Computed properties of MgCdCu4P4 (C2/m)

This crystal was derived from MgZn2P2 (P-3m1; itself a constructed crystal) by replacing 50% of the Mg by Cd in an ordered pattern, then replacing Zn by Cu.

Method
Structure relaxed by r2SCAN in the program VASP. Also run on that structure: the hybrid HSE06 (VASP). Relaxed separately: the machine-learned potential MACE-MPA-0.

Computing times, on virtual CPUs of a shared Intel Xeon server
Method | k-points | One run
r2SCAN (VASP) | 8×5×8 | not given
r2SCAN (GPAW) | 8×5×8 | 7.3 min on 8 CPUs
HLE17 (VASP) | 8×5×8 | not given
HSE06 (VASP) | 8×6×8 | not given
MACE-MPA-0 | n/a | under 1 s on 1 CPU
One run is the wall time to compute the 10-atom cell from scratch, at fixed geometry with those k-points, plus any analysis of its bands, orbitals and charges, which differs between methods. HSE06 (VASP) takes its exact exchange from every second k-point along each axis.

The formation energy's elemental references include orthorhombic P. HSE06 tends to make a metal's bands too wide and its moments too large, so a GGA is often nearer to measurement. The density of states is a broadened average over interpolated bands, and can be 20% or more from the value at the Fermi level itself.

Structure
The crystal is monoclinic (C2/m). Its primitive cell in POSCAR format:
MgCdCu4P4
1.0
-1.8863 3.2672 0
-5.5646 -3.2127 -0.0078
1.845 3.2434 6.6219
Cd Mg P Cu
1 1 4 4
Direct
0 0 0
0.5 0.5 0
0.1279 0.2079 0.7443
0.6308 0.6985 0.7385
0.8721 0.7921 0.2557
0.3692 0.3015 0.2615
0.3062 0.0215 0.3876
0.8045 0.5298 0.3911
0.6938 0.9785 0.6124
0.1955 0.4702 0.6089

Properties
Method | Formation energy (eV/atom) | Volume per atom (Å³) | Bulk modulus (GPa) | Density of states at E_F (states/eV per atom)
r2SCAN | −0.127 | 16.04 | n/a | 0.47
HSE06 | n/a | n/a | n/a | 0.35
MACE-MPA-0 | −0.087 | 16.47 | 82 | n/a

It has no band gap in r2SCAN, and the states at the Fermi level are mainly Cu d and P p. It has none in HSE06 either.

Stability
At 0 K, MACE-MPA-0 finds no imaginary vibration in a supercell of 40 atoms.